Relaxed surfaces of ScAs (Fm-3m)

Miller indices refer to the conventional cell with roughly a = 5.5 Å. A slab's termination, or an adsorbate's site, needn't be the most stable one. Unless it was free, the lattice is the bulk crystal's, which may come from another functional.

A (100) slab (6 As and 6 Sc atoms), relaxed in r2SCAN+rVV10:
12
Lattice="3.8591 0 0 0 3.8591 0 0 0 28.5441" pbc="T T F"
As 1.93 1.93 7.357
Sc 0 0 7.553
As 0 0 10.197
Sc 1.93 1.93 10.157
Sc 0 0 12.922
As 1.93 1.93 12.894
Sc 1.93 1.93 15.622
As 0 0 15.65
As 1.93 1.93 18.348
Sc 0 0 18.387
Sc 1.93 1.93 20.991
As 0 0 21.187
